Relaxed surfaces of Ba3Bi2O (Pbam)

Miller indices refer to the conventional cell with roughly a = 12.6 Å, b = 12.8 Å, c = 5.2 Å. A slab's termination, or an adsorbate's site, needn't be the most stable one. Unless it was free, the lattice is the bulk crystal's, which may come from another functional.

A (301) slab (48 Ba, 32 Bi and 16 O atoms), relaxed in r2SCAN+rVV10 with the first 36 atoms held:
96
Lattice="12.9728 0 0 0 19.8991 0 0 0 28.7119" pbc="T T F"
Ba 12.74 0.466 12.04
Bi 1.509 3.776 12.047
Ba 2.207 13.574 12.232
Bi 0.338 16.746 12.407
O 4.032 0.067 12.524
Ba 9.544 9.893 12.675
Ba 3.058 9.804 12.782
O 10.519 19.63 12.933
Bi 6.824 2.951 13.05
Ba 8.694 6.123 13.225
Bi 7.996 15.92 13.41
Ba 6.254 19.231 13.417
Ba 6.719 12.392 13.667
Bi 4.977 15.702 13.675
Ba 4.279 5.601 13.859
Bi 6.149 8.773 14.035
O 2.454 11.993 14.151
Ba 9.915 1.92 14.302
Ba 3.429 1.831 14.41
O 8.94 11.656 14.561
Bi 12.635 14.877 14.677
Ba 10.765 18.049 14.853
Bi 11.463 7.947 15.037
Ba 0.232 11.258 15.044
Ba 12.74 4.419 15.295
Bi 1.509 7.729 15.302
Ba 2.207 17.527 15.487
Bi 0.338 0.8 15.662
O 4.032 4.02 15.779
Ba 9.544 13.846 15.93
Ba 3.058 13.757 16.037
O 10.519 3.683 16.188
Bi 6.824 6.904 16.304
Ba 8.694 10.076 16.48
Ba 6.254 3.285 16.672
Bi 7.996 19.873 16.665
Ba 10.833 15.855 7.977
Bi 12.709 7.136 8.138
Ba 3.114 14.465 8.259
Bi 11.441 19.634 8.41
Ba 12.245 3.43 8.468
O 9.959 3.732 8.572
Ba 10.784 10.105 8.611
Bi -0.001 12.837 8.976
Ba 1.984 9.742 9.059
Ba 9.554 6.005 9.3
Bi 0.515 17.773 9.354
Bi 6.657 18.996 9.643
Ba 2.865 6.035 9.656
O 4.215 15.63 9.768
Ba 8.726 2.103 9.861
O 9.668 15.716 9.909
Bi 7.942 11.81 9.985
Bi 4.874 11.632 10.101
Ba 6.704 15.309 10.156
Ba 6.656 8.435 10.63
Ba 4.393 1.557 10.656
Bi 6.136 4.764 10.653
O 2.461 8.052 10.867
Ba 3.63 17.693 11.037
Ba 9.651 18.05 11.073
O 8.915 7.752 11.278
Bi 12.645 11.03 11.427
Ba 10.535 14.094 11.543
Ba 0.085 7.289 11.812
Bi 11.436 3.983 11.896
Bi 4.95 19.667 16.816
Ba 6.572 16.361 16.9
Ba 4.049 9.556 17.169
Bi 6.159 12.619 17.285
O 2.429 15.898 17.434
Ba 3.164 5.6 17.639
Ba 10.116 5.956 17.675
O 8.948 15.598 17.845
Ba 10.879 2.194 18.056
Ba 0.169 15.215 18.082
Bi 12.623 18.885 18.059
Ba 0.218 8.34 18.556
Bi 11.36 12.017 18.611
Bi 1.456 11.839 18.727
O 3.182 7.934 18.803
Ba 2.24 1.648 18.851
O 10.701 8.019 18.944
Bi 0.17 4.654 19.069
Ba 9.352 17.615 19.056
Bi 7.002 5.877 19.358
Ba 3.067 17.644 19.411
Bi 6.486 10.813 19.736
Ba 8.471 13.908 19.653
O 3.473 0.018 20.14
Ba 4.298 13.545 20.101
Ba 5.758 0.32 20.244
Bi 4.955 4.016 20.302
Ba 9.601 9.184 20.453
Bi 6.223 16.514 20.574
Ba 4.347 7.795 20.735

A (110) slab (24 Ba, 16 Bi and 8 O atoms), relaxed in r2SCAN+rVV10:
48
Lattice="5.1205 0 0 0 18.1189 0 0 0 33.7542" pbc="T T F"
Ba 0 17.742 7.853
O 2.56 17.375 8.507
Bi 0 2.959 8.835
Bi 0 12.75 8.997
Ba 2.56 5.392 9.523
Ba 2.56 15.097 9.483
Ba 2.56 0.904 10.516
Bi 0 7.804 10.828
Ba 2.56 10.611 10.811
Bi 0 16.471 11.564
O 2.56 4.757 11.878
Ba 0 4.063 12.143
Ba 0 13.037 12.506
O 2.56 12.334 12.676
Bi 0 0.762 13.368
Ba 2.56 6.672 13.45
Bi 0 9.295 13.417
Ba 2.56 16.383 14.296
Ba 2.56 11.545 15.006
Ba 2.56 2.152 15.537
Bi 0 4.891 15.668
Bi 0 14.202 15.953
O 2.56 17.868 16.304
Ba 0 8.342 16.788
Ba 0 17.692 16.967
O 2.56 8.166 17.45
Bi 0 11.831 17.801
Bi 0 3.024 18.087
Ba 2.56 5.763 18.217
Ba 2.56 14.489 18.748
Ba 2.56 9.651 19.458
Ba 2.56 1.243 20.305
Bi 0 16.739 20.337
Bi 0 7.154 20.386
O 2.56 13.7 21.078
Ba 0 12.997 21.248
Ba 0 3.852 21.611
O 2.56 3.159 21.876
Bi 0 9.563 22.19
Bi 0 0.111 22.926
Ba 2.56 15.423 22.943
Ba 2.56 7.011 23.238
Ba 2.56 2.523 24.231
Ba 2.56 10.937 24.271
Bi 0 13.284 24.757
Bi 0 4.956 24.919
O 2.56 8.659 25.247
Ba 0 8.292 25.901

A (121) slab (36 Ba, 24 Bi and 12 O atoms), relaxed in r2SCAN+rVV10 with the first 24 atoms held:
72
Lattice="13.6462 0 0 3.8427 16.075 0 0 0 26.0021" pbc="T T F"
Bi 5.304 0.977 11.73
Ba 7.204 13.831 11.822
Ba 12.869 0.715 11.911
Ba 14.591 4.214 11.913
Bi 6.021 10.248 12.029
Ba 2.996 12.221 11.955
Bi 13.805 14.448 12.162
O 9.509 13.081 12.429
Ba 2.797 8.357 12.451
Ba 13.066 10.758 12.514
O 8.079 4.927 12.59
Bi 10.362 8.265 12.755
Bi 13.087 7.068 13.247
O 15.371 10.406 13.412
Ba 10.383 4.575 13.488
O 13.941 2.251 13.573
Ba 7.006 6.976 13.551
Bi 9.645 0.885 13.84
Ba 6.808 3.112 14.047
Bi 3.782 5.085 13.973
Ba 8.858 11.119 14.089
Ba 10.581 14.618 14.091
Ba 2.6 1.501 14.18
Bi 4.5 14.356 14.272
Bi 5.503 4.091 7.494
Ba 5.468 0.405 8.001
Ba 1.439 3.36 8.125
Ba 3.13 6.752 8.202
Bi 12.194 1.141 8.348
Bi 7.763 12.981 8.256
Ba 4.926 14.873 8.27
Ba 4.779 11.079 8.707
Ba 14.783 13.655 8.763
Bi 12.439 10.929 8.898
O 11.366 15.719 8.885
O 9.823 7.413 9.217
Bi 15.121 9.715 9.334
O 3.505 13.167 9.338
Ba 8.932 9.606 9.526
Ba 12.156 7.317 9.586
O 2.249 5.048 9.689
Bi 11.7 3.702 9.851
Ba 8.476 5.546 9.9
Ba 8.799 1.209 10.09
Bi 5.763 7.857 10.117
Ba 10.698 13.682 10.218
Bi 2.564 1.085 10.437
Ba 4.529 4.263 10.669
Ba 5.274 11.07 15.333
Bi 7.239 14.248 15.565
Ba 12.751 1.651 15.784
Bi 4.041 7.476 15.885
Ba 14.651 14.124 15.912
Ba 14.973 9.787 16.102
Bi 11.75 11.631 16.151
O 7.554 10.284 16.313
Ba 11.293 8.016 16.416
Ba 14.517 5.727 16.476
O 6.298 2.166 16.664
Bi 8.329 5.618 16.668
O 13.627 7.92 16.785
Bi 11.01 4.404 17.104
O 15.926 15.688 17.117
Ba 8.666 1.678 17.239
Ba 5.024 4.254 17.295
Ba 4.877 0.46 17.732
Bi 2.04 2.352 17.746
Bi 11.255 14.192 17.654
Ba 6.673 8.581 17.8
Ba 8.364 11.973 17.877
Ba 4.336 14.928 18.001
Bi 4.301 11.242 18.508

A (221) slab (48 Ba, 32 Bi and 16 O atoms), relaxed in r2SCAN+rVV10 with the first 40 atoms held:
96
Lattice="16.275 0 0 6.4441 15.2199 0 0 0 28.8273" pbc="T T F"
Ba 16.038 2.342 11.956
Bi 13.186 13.162 12.02
Ba 5.069 6.99 12.118
Bi 8.689 7.667 12.106
Ba 11.761 9.682 12.396
Ba 16.429 14.997 12.361
Ba 12.235 2.955 12.583
Ba 15.565 10.519 12.658
Ba 4.097 3.271 12.777
Ba 7.427 10.835 12.852
Ba 7.901 4.108 13.039
Ba 9.677 14.013 13.074
Bi 10.973 6.124 13.329
Ba 14.593 6.8 13.317
Bi 6.476 0.628 13.415
Ba 19.899 11.448 13.48
Bi 18.102 8.125 13.599
Bi 6.058 14.309 13.683
O 13.694 9.074 13.859
O 10.884 1.29 14.143
O 5.556 10.419 14.684
O 2.746 2.635 14.968
Bi 16.826 12.62 15.145
Bi 14.613 3.584 15.228
Ba 12.816 0.261 15.348
Bi 9.964 11.081 15.412
Ba 18.122 4.909 15.51
Bi 5.466 5.585 15.498
Ba 8.539 7.601 15.788
Ba 13.207 12.915 15.753
Ba 9.013 0.874 15.975
Ba 12.343 8.438 16.05
Ba 0.875 1.19 16.169
Ba 4.205 8.754 16.244
Ba 4.679 2.027 16.431
Ba 6.455 11.932 16.467
Bi 7.751 4.042 16.722
Ba 11.371 4.718 16.71
Bi 9.698 13.767 16.807
Ba 16.677 9.367 16.872
Bi 4.672 7.844 8.418
Bi 17.119 2.156 8.511
O 8.91 6.733 8.551
Ba 8.253 8.954 8.633
O 12.813 13.688 8.574
Bi 10.357 0.009 8.797
Bi 11.868 9.719 8.779
Ba 14.577 12.055 8.848
Ba 13.376 1.747 9.012
Ba 7.247 5.19 9.12
Ba 3.586 4.526 9.291
Ba 15.248 5.02 9.325
Ba 18.687 12.441 9.341
Ba 10.669 12.882 9.279
Ba 6.808 0.547 9.576
Ba 11.03 6.325 9.618
Bi 9.859 2.8 9.911
Bi 14.248 8.249 9.9
Ba 17.824 8.821 10.003
Bi 3.131 1.093 10.19
Bi 5.134 10.272 10.209
Ba 6.942 13.747 10.196
O 17 11.137 10.341
O 14.054 3.439 10.707
O 5.532 4.712 11.15
O 8.722 12.55 11.273
Bi 20.005 14.719 11.694
Bi 17.722 5.633 11.821
Bi 14.993 6.076 17.007
Bi 19.154 12.21 17.133
O 14.162 14.379 17.554
O 10.908 6.997 17.677
O 18.661 8.27 18.121
O 15.715 0.572 18.486
Bi 11.306 1.437 18.618
Bi 13.309 10.616 18.637
Ba 15.942 13.182 18.632
Ba 14.891 2.888 18.824
Bi 2.192 3.46 18.928
Bi 6.58 8.909 18.917
Ba 5.41 5.384 19.209
Ba 9.631 11.162 19.252
Ba 17.467 6.689 19.503
Ba 12.854 7.183 19.536
Ba 12.215 14.047 19.548
Ba 20.472 14.488 19.486
Ba 9.193 6.519 19.707
Ba 19.339 9.962 19.815
Bi 4.572 1.99 20.049
Bi 6.083 11.7 20.03
Ba 8.307 14.874 19.98
Ba 8.187 2.755 20.194
O 7.53 4.976 20.276
Bi 15.596 9.553 20.317
O 10.071 13.241 20.253
Bi 11.768 3.865 20.409

A (221) slab (72 Ba, 48 Bi and 24 O atoms), relaxed in r2SCAN+rVV10 with the first 40 atoms held:
144
Lattice="16.275 0 0 6.4441 15.2199 0 0 0 35.6115" pbc="T T F"
Ba 12.816 0.261 15.348
Bi 9.964 11.081 15.412
Ba 18.122 4.909 15.51
Bi 5.466 5.585 15.498
Ba 8.539 7.601 15.788
Ba 13.207 12.915 15.753
Ba 9.013 0.874 15.975
Ba 12.343 8.438 16.05
Ba 0.875 1.19 16.169
Ba 4.205 8.754 16.244
Ba 4.679 2.027 16.431
Ba 6.455 11.932 16.467
Bi 7.751 4.042 16.722
Ba 11.371 4.718 16.71
Bi 9.698 13.767 16.807
Ba 16.677 9.367 16.872
Bi 14.88 6.044 16.991
Bi 19.111 12.228 17.075
O 10.472 6.993 17.251
O 14.106 14.428 17.535
O 18.609 8.338 18.076
O 15.799 0.554 18.361
Bi 13.604 10.539 18.537
Bi 11.391 1.503 18.621
Ba 16.038 13.4 18.74
Bi 6.742 9 18.804
Ba 14.9 2.828 18.902
Bi 2.244 3.504 18.89
Ba 9.985 10.834 19.145
Ba 5.317 5.52 19.18
Ba 9.121 6.357 19.442
Ba 12.235 14.013 19.367
Ba 17.258 6.673 19.636
Ba 20.372 14.328 19.561
Ba 7.901 15.166 19.823
Ba 19.508 9.851 19.859
Bi 4.529 1.961 20.114
Ba 8.149 2.637 20.102
Bi 6.476 11.686 20.199
Ba 13.455 7.285 20.264
Bi 4.688 7.866 8.384
Bi 17.141 2.082 8.518
O 8.938 6.799 8.498
Ba 8.28 9.018 8.645
O 12.82 13.745 8.614
Ba 14.588 12.105 8.82
Bi 10.371 0.031 8.883
Bi 11.893 9.795 8.878
Ba 7.27 5.273 9.043
Ba 13.418 1.749 9.052
Ba 18.674 12.462 9.307
Ba 10.675 12.924 9.272
Ba 3.65 4.497 9.369
Ba 15.297 4.976 9.402
Ba 6.809 0.586 9.644
Ba 11.031 6.352 9.64
Bi 14.235 8.182 9.828
Bi 9.834 2.845 9.874
Ba 17.8 8.817 9.94
Bi 5.117 10.322 10.156
O 16.936 11.135 10.2
Ba 6.947 13.755 10.204
Bi 3.137 1.088 10.25
O 14.085 3.398 10.762
O 5.56 4.708 11.174
O 8.753 12.535 11.271
Bi 19.978 14.715 11.697
Bi 17.751 5.633 11.85
Ba 16.119 2.321 12.027
Ba 5.041 7.086 12.028
Bi 8.583 7.599 12.089
Bi 13.136 13.166 12.132
Ba 11.684 9.699 12.436
Ba 16.403 15.011 12.43
Ba 15.476 10.538 12.498
Ba 12.166 2.966 12.583
Ba 7.434 10.843 12.823
Ba 4.061 3.197 12.877
Ba 7.789 4.144 12.866
Ba 9.734 13.988 13.065
Bi 10.915 6.149 13.344
Ba 14.543 6.843 13.312
Bi 6.522 0.696 13.444
Bi 18.059 8.161 13.545
Ba 19.936 11.451 13.472
Bi 6.062 14.298 13.651
O 13.688 9.107 13.826
O 10.906 1.315 14.183
O 5.558 10.413 14.687
O 2.703 2.628 14.972
Bi 16.831 12.568 15.099
Bi 14.613 3.596 15.205
Bi 11.658 3.95 20.406
Bi 15.884 10.199 20.513
O 7.293 4.918 20.639
O 10.882 12.353 20.924
O 15.365 6.232 21.429
O 19.027 13.659 21.786
Bi 10.378 8.469 21.96
Ba 12.779 11.316 22.139
Bi 14.656 14.606 22.066
Bi 3.474 6.85 22.168
Ba 11.728 0.703 22.3
Bi 15.356 1.398 22.267
Ba 6.706 8.778 22.546
Ba 2.207 3.402 22.745
Ba 5.935 4.349 22.735
Ba 9.006 11.923 22.789
Ba 14.105 4.58 23.028
Ba 17.239 12.228 23.113
Ba 16.312 7.755 23.181
Ba 21.031 13.068 23.175
Bi 19.579 9.601 23.479
Bi 7.857 15.167 23.523
Ba 4.955 0.461 23.584
Ba 10.152 5.226 23.584
Bi 8.52 1.914 23.762
Bi 12.737 8.052 23.914
O 7.687 10.232 24.34
O 4.436 2.838 24.437
O 12.185 4.149 24.85
Bi 6.859 6.458 25.361
Ba 9.493 9.011 25.407
O 15.779 11.631 25.411
Bi 11.323 12.444 25.455
Bi 16.437 4.702 25.738
Ba 14.915 13.949 25.671
Bi 18.48 14.585 25.783
Ba 15.24 1.195 25.971
Ba 3.187 6.96 25.967
Ba 10.974 2.571 26.21
Ba 6.345 3.05 26.242
Ba 5.765 9.842 26.339
Ba 14.041 10.304 26.304
Ba 2.726 2.273 26.569
Ba 12.852 5.797 26.56
Bi 15.9 7.515 26.729
Bi 20.822 12.972 26.734
Ba 18.127 10.662 26.791
O 19.895 9.022 26.997
Ba 8.16 13.748 26.967
O 1.057 0.748 27.113
Bi 9.13 5.465 27.094
Bi 11.752 14.9 27.228

A (211) slab (36 Ba, 24 Bi and 12 O atoms), relaxed in r2SCAN+rVV10 with the first 24 atoms held:
72
Lattice="13.9468 0 0 -3.7599 15.8348 0 0 0 26.8033" pbc="T T F"
Ba 3.43 3.968 11.705
Bi 0.87 6.693 11.833
Bi 3.677 7.633 12.513
Ba 1.117 10.358 12.641
O 5.496 3.535 13.052
Ba 13.031 3.824 13.112
Ba 11.3 7.322 13.068
Ba -2.451 11.823 13.221
Bi 0.708 13.981 13.156
Bi 8.621 9.844 13.29
Bi 8.783 0.482 13.53
O 5.084 11.801 13.515
Ba 7.151 13.215 13.471
Ba -2.6 15.697 13.675
Ba 5.267 1.494 14.476
Bi 11.591 0.875 14.621
O 11.53 5.391 14.636
Ba 9.463 3.976 14.68
Ba 5.118 5.368 14.93
Bi 7.993 7.347 14.861
Bi 1.959 3.211 14.994
Ba 3.583 13.367 15.039
Ba 5.314 9.869 15.083
O -2.829 13.657 15.099
Ba 6.092 1.257 7.884
Bi 2.904 2.894 8.361
Bi 5.373 4.654 8.558
Ba 0.434 0.478 8.946
Ba 4.235 8.065 8.924
Ba -0.838 4.371 9.081
Bi 2.332 11.215 9.111
Bi 10.473 7.038 9.322
O 12.741 2.067 9.498
Bi 6.94 13.413 9.548
O 7.712 0.831 9.575
Ba -0.556 9.111 9.576
Ba 8.47 10.121 9.556
O 6.368 8.878 9.862
Ba -0.584 12.923 10.036
Ba 10.514 1.064 10.271
Bi 3.724 0.62 10.601
Ba 3.492 14.492 10.67
Bi 9.704 13.473 10.783
Bi 10.084 4.595 11.035
Ba 7.033 2.74 11.207
Ba 7.182 6.92 11.245
O -0.947 10.771 11.274
Ba 5.115 10.753 11.259
Ba 1.448 6.847 15.512
Bi -1.008 9.674 15.66
Ba -0.68 13.246 16.203
Bi 1.829 10.461 16.499
O 3.581 6.378 16.862
Ba 9.419 9.956 16.948
Bi 2.495 0.933 17.041
Ba 11.528 6.532 17.088
Bi 6.69 12.491 17.189
Ba 9.619 14.437 17.168
Bi 6.843 3.402 17.287
Ba 9.707 0.249 17.479
Ba 13.028 2.552 17.702
O 3.262 14.599 17.735
O 12.102 0.382 18.006
Ba 3.319 4.239 18.118
O 9.771 7.928 18.075
Bi 9.589 3.653 18.494
Ba 5.709 0.471 18.607
Ba 7.856 6.787 18.607
Ba 3.094 7.986 18.629
Bi 6.083 9.949 18.71
Ba 3.652 12.505 18.848
Bi 0.42 5.707 19.032

A (021) slab (36 Ba, 24 Bi and 12 O atoms), relaxed in r2SCAN+rVV10 with the first 28 atoms held:
72
Lattice="12.6491 0 0 0 16.5279 0 0 0 28.2757" pbc="T T F"
Bi 4.855 1.653 11.919
Bi 1.47 9.917 11.919
Bi 7.795 2.183 12.338
Bi 11.179 10.447 12.338
O 9.752 6.67 12.617
O 9.222 14.934 12.617
Ba 12.238 6.863 12.77
Ba 6.735 15.127 12.77
Bi 12.478 3.103 13.064
Bi 6.496 11.367 13.064
Ba 10.379 0.15 13.994
Ba 3.093 4.319 14.023
Ba 8.595 8.414 13.994
Ba 3.232 12.583 14.023
Ba 2.27 0.514 14.282
Ba 9.417 4.61 14.253
Ba 4.054 8.778 14.282
Ba 9.557 12.873 14.253
Bi 6.153 5.825 15.212
Bi 0.171 14.089 15.212
Ba 5.914 2.065 15.506
Ba 0.411 10.329 15.506
O 3.427 2.258 15.658
O 2.897 10.522 15.658
Bi 1.47 6.745 15.938
Bi 4.855 15.009 15.938
Bi 11.179 7.275 16.357
Bi 7.795 15.539 16.357
Bi 4.728 3.981 8.266
Bi 7.437 4.819 8.482
Ba 6.988 1.222 8.562
Ba 12.092 9.522 8.782
O 9.307 1.017 9.018
O 9.81 9.502 8.969
Bi 12.514 6.134 9.18
Bi 6.444 14.262 9.181
Ba 10.43 2.986 9.731
Ba 8.447 11.207 9.861
Ba 3.114 7.152 9.995
Ba 3.385 15.647 10.054
Ba 9.29 7.322 10.161
Ba 9.705 15.507 10.153
Ba 2.05 3.676 10.354
Ba 4.174 11.872 10.353
Bi 0.268 0.646 11.205
Bi 6.091 8.927 11.202
O 2.821 13.696 11.462
Ba 5.876 5.187 11.637
O 3.345 5.436 11.705
Ba 0.397 13.527 11.75
Ba 6.722 11.929 16.525
O 9.669 3.492 16.57
Ba 12.201 3.742 16.638
O 9.146 11.76 16.814
Bi 12.416 0.001 17.073
Bi 6.592 8.283 17.07
Ba 8.374 5.252 17.922
Ba 10.498 13.584 17.923
Ba 2.965 1.606 18.115
Ba 3.381 9.949 18.122
Ba 9.71 9.809 18.221
Ba 9.439 1.776 18.281
Ba 2.123 14.249 18.415
Ba 4.105 5.942 18.545
Bi 6.19 2.794 19.096
Bi 0.119 11.195 19.094
O 2.983 7.912 19.258
O 3.485 15.954 19.307
Ba 5.768 15.935 19.494
Ba 0.663 7.706 19.714
Bi 1.112 4.109 19.794
Bi 11.053 4.947 20.009

A (031) slab (48 Ba, 32 Bi and 16 O atoms), relaxed in r2SCAN+rVV10:
96
Lattice="12.6491 0 0 0 20.1064 0 0 0 30.0126" pbc="T T F"
Bi 6.31 0.708 8.009
Ba 6.826 4.286 8.369
O 9.158 3.887 8.525
Ba 4.309 17.97 8.676
Bi 6.023 7.817 8.838
Ba 9.623 1.558 8.997
Ba 3.284 1.613 9.18
Ba 10.417 5.56 9.644
Bi 12.564 8.674 9.584
Ba 12.109 12.334 9.926
Bi 1.602 15.578 9.865
O 2.809 19.456 9.985
Ba 2.387 6.151 10.217
O 9.786 11.961 10.178
Bi 11.376 16.011 10.253
Ba 0.42 19.216 10.348
Bi 0.317 3.016 10.453
Ba 9.066 9.668 10.5
Ba 3.196 9.672 10.712
Ba 8.597 13.719 11.222
Bi 6.457 16.914 11.217
O 9.394 0.398 11.316
Bi 4.785 3.788 11.546
Ba 6.844 0.564 11.579
Bi 7.72 4.128 12.008
O 3.426 7.563 11.982
Ba 4.124 14.288 11.969
Ba 5.938 7.346 12.117
Bi 6.069 11.186 12.151
Ba 9.565 18.119 12.431
Ba 3.364 17.984 12.506
Bi 12.479 5.031 12.739
O 9.555 8.588 12.939
Ba 10.439 1.898 12.97
Ba 12.073 8.858 13.09
Bi 1.602 11.967 13.127
Ba 0.488 15.575 13.491
Ba 2.231 2.374 13.664
Bi 11.371 12.429 13.68
O 2.973 15.769 13.654
Bi 0.224 19.323 13.904
Ba 2.991 6.147 14.169
Ba 9.352 6.299 14.186
Bi 6.55 13.232 14.39
Ba 8.553 10.133 14.615
O 9.312 16.801 14.691
Bi 4.852 0.113 14.843
Ba 6.803 16.995 14.857
Bi 7.797 0.433 15.17
Ba 5.846 3.657 15.155
O 3.337 3.851 15.322
Ba 4.096 10.519 15.397
Bi 6.099 7.421 15.623
Ba 3.297 14.354 15.826
Ba 9.658 14.505 15.843
Bi 12.425 1.329 16.109
Bi 1.278 8.224 16.332
Ba 10.418 18.278 16.349
O 9.676 4.884 16.358
Ba 12.161 5.078 16.522
Bi 11.047 8.686 16.885
Ba 0.576 11.794 16.923
Ba 2.21 18.754 17.043
O 3.094 12.064 17.074
Bi 0.17 15.622 17.274
Ba 9.285 2.669 17.507
Ba 3.084 2.534 17.581
Bi 6.58 9.467 17.862
Ba 6.711 13.306 17.895
Ba 8.525 6.365 18.044
O 9.223 13.089 18.03
Bi 4.929 16.524 18.004
Ba 5.805 20.088 18.433
Bi 7.864 16.865 18.467
O 3.256 0.148 18.697
Bi 6.192 3.739 18.795
Ba 4.052 6.933 18.791
Ba 9.453 10.98 19.301
Ba 3.583 10.984 19.513
Bi 12.332 17.637 19.56
Ba 12.229 1.437 19.665
Bi 1.273 4.641 19.76
O 2.863 8.691 19.834
Ba 10.263 14.502 19.795
O 9.84 1.196 20.028
Bi 11.047 5.075 20.148
Ba 0.541 8.318 20.087
Bi 0.085 11.979 20.429
Ba 2.232 15.092 20.368
Ba 9.365 19.039 20.833
Ba 3.026 19.094 21.016
Bi 6.626 12.835 21.175
Ba 8.34 2.683 21.336
O 3.491 16.765 21.488
Ba 5.823 16.366 21.643
Bi 6.339 19.944 22.003

A (031) slab (48 Ba, 32 Bi and 16 O atoms), relaxed in r2SCAN+rVV10:
96
Lattice="12.6491 0 0 0 20.1064 0 0 0 30.0126" pbc="T T F"
Bi 6.298 0.771 8.004
Ba 6.831 4.346 8.367
O 9.158 3.927 8.523
Ba 4.312 18.007 8.689
Bi 6.015 7.901 8.824
Ba 9.608 1.597 9.014
Ba 3.275 1.65 9.182
Bi 12.555 8.706 9.58
Ba 10.422 5.589 9.65
Ba 12.108 12.37 9.948
Bi 1.599 15.638 9.855
O 2.814 19.495 9.997
Ba 2.385 6.17 10.202
O 9.788 11.996 10.2
Bi 11.369 16.052 10.254
Ba 0.422 19.246 10.343
Bi 0.299 3.032 10.45
Ba 9.067 9.7 10.504
Ba 3.197 9.688 10.706
Bi 6.447 16.937 11.224
O 9.377 0.421 11.327
Ba 8.592 13.747 11.25
Bi 4.793 3.815 11.524
Ba 6.83 0.592 11.593
Bi 7.73 4.163 11.996
O 3.423 7.572 11.968
Ba 4.117 14.303 11.966
Ba 5.94 7.36 12.099
Bi 6.066 11.202 12.14
Ba 9.551 18.14 12.442
Ba 3.356 17.996 12.515
Bi 12.482 5.044 12.732
O 9.561 8.603 12.937
Ba 10.425 1.915 12.984
Ba 12.077 8.868 13.089
Bi 1.605 11.962 13.13
Ba 0.477 15.583 13.488
Ba 2.241 2.379 13.653
Bi 11.375 12.429 13.701
O 2.961 15.773 13.657
Bi 0.216 19.327 13.904
Ba 3.001 6.153 14.158
Ba 9.359 6.311 14.189
Bi 6.537 13.226 14.403
Ba 8.544 10.135 14.614
O 9.306 16.797 14.701
Bi 4.847 0.12 14.839
Ba 6.795 16.997 14.869
Ba 5.854 3.656 15.143
Bi 7.802 0.426 15.173
O 3.344 3.856 15.311
Ba 4.105 10.518 15.398
Bi 6.112 7.426 15.61
Ba 3.29 14.341 15.823
Ba 9.648 14.499 15.855
Bi 12.434 1.326 16.108
Bi 1.274 8.224 16.311
O 9.688 4.88 16.356
Ba 10.408 18.273 16.359
Ba 12.172 5.07 16.524
Bi 11.044 8.69 16.883
Ba 0.572 11.785 16.923
Ba 2.224 18.737 17.029
O 3.088 12.05 17.075
Bi 0.167 15.609 17.28
Ba 9.293 2.657 17.497
Ba 3.098 2.513 17.571
Bi 6.583 9.45 17.872
Ba 6.709 13.293 17.914
Ba 8.532 6.349 18.046
O 9.226 13.08 18.045
Bi 4.92 16.49 18.016
Ba 5.82 20.06 18.419
Bi 7.856 16.837 18.489
O 3.272 0.125 18.686
Bi 6.202 3.716 18.789
Ba 4.057 6.906 18.762
Ba 9.452 10.964 19.307
Ba 3.582 10.952 19.508
Bi 12.35 17.62 19.562
Ba 12.227 1.406 19.669
Bi 1.28 4.601 19.759
O 2.861 8.656 19.813
Ba 10.264 14.482 19.81
O 9.835 1.158 20.015
Ba 0.541 8.282 20.064
Bi 11.05 5.014 20.158
Bi 0.094 11.946 20.432
Ba 2.227 15.063 20.362
Ba 9.375 19.003 20.83
Ba 3.041 19.056 20.998
Bi 6.634 12.751 21.189
Ba 8.337 2.645 21.323
O 3.491 16.725 21.489
Ba 5.818 16.306 21.646
Bi 6.351 19.882 22.008

A (111) slab (36 Ba, 24 Bi and 12 O atoms), relaxed in r2SCAN+rVV10:
72
Lattice="13.6462 0 0 1.9214 13.8138 0 0 0 28.9956" pbc="T T F"
Bi 12.1 12.635 7.979
Ba 8.934 2.134 8.155
Bi 6.601 5.063 8.274
Ba 8.783 11.336 8.296
O 9.801 9.275 8.632
Ba 1.097 5.401 8.821
Ba 12.076 9.297 9.15
Bi 5.558 10.048 9.382
Ba 5.269 2.303 9.586
Bi 12.02 3.016 9.645
Ba 8.434 7.654 9.839
Ba 0.923 0.543 9.923
O 2.046 7.007 10.178
O 7.655 1.877 10.26
Bi 11.609 5.893 10.539
Ba 4.423 6.777 10.595
Bi 6.047 12.78 10.566
Ba 12.922 13.467 11.168
Ba 8.594 3.905 11.422
Bi 2.375 3.416 11.492
Ba 2.769 10.837 11.534
O 15.388 13.123 11.656
Bi 10.351 11.011 11.924
Ba 6.981 0.342 12.322
Ba 14.498 6.903 12.403
O 7.945 7.586 12.569
Bi 5.115 3.836 12.833
Ba 6.965 9.916 12.811
Bi 13.035 10.076 12.825
Ba 12.854 3.53 13.206
Ba 10.299 7.642 13.457
Ba 3.368 0.727 13.781
Bi 3.769 8.314 14.012
Bi 9.969 1.402 14.055
O 5.679 0.248 14.534
O 13.928 5.412 14.462
Ba 6.741 6.439 14.512
Ba 14.787 13.035 14.484
Bi 9.638 4.257 14.941
Bi 4.113 11.16 14.984
Ba 2.592 4.933 15.214
Ba 11.23 11.832 15.539
Ba 6.753 2.13 15.79
Bi 0.845 1.824 16.163
Bi 8.493 9.397 16.171
Ba 14.564 9.558 16.185
O 13.583 11.888 16.427
Ba 7.031 12.571 16.592
Ba 12.626 5.318 16.674
Bi 11.177 8.463 17.072
O 6.14 6.351 17.34
Bi 3.586 2.244 17.503
Ba 5.113 8.637 17.462
Ba 11.013 1.755 17.573
Ba 8.606 6.007 17.828
Bi 1.835 6.693 18.429
Ba 3.459 12.697 18.4
Bi 9.919 13.581 18.457
O 11.952 3.783 18.735
O 5.836 12.467 18.818
Ba 5.038 5.117 19.072
Ba 13.094 11.819 19.157
Bi 7.587 2.644 19.351
Ba 0.692 3.357 19.41
Bi 2.324 9.425 19.613
Ba 9.453 10.176 19.845
Ba 4.864 0.259 20.175
O 11.728 10.199 20.363
Bi 13.006 0.597 20.722
Ba 12.746 8.138 20.699
Ba 10.673 3.526 20.841
Bi 9.428 6.839 21.016
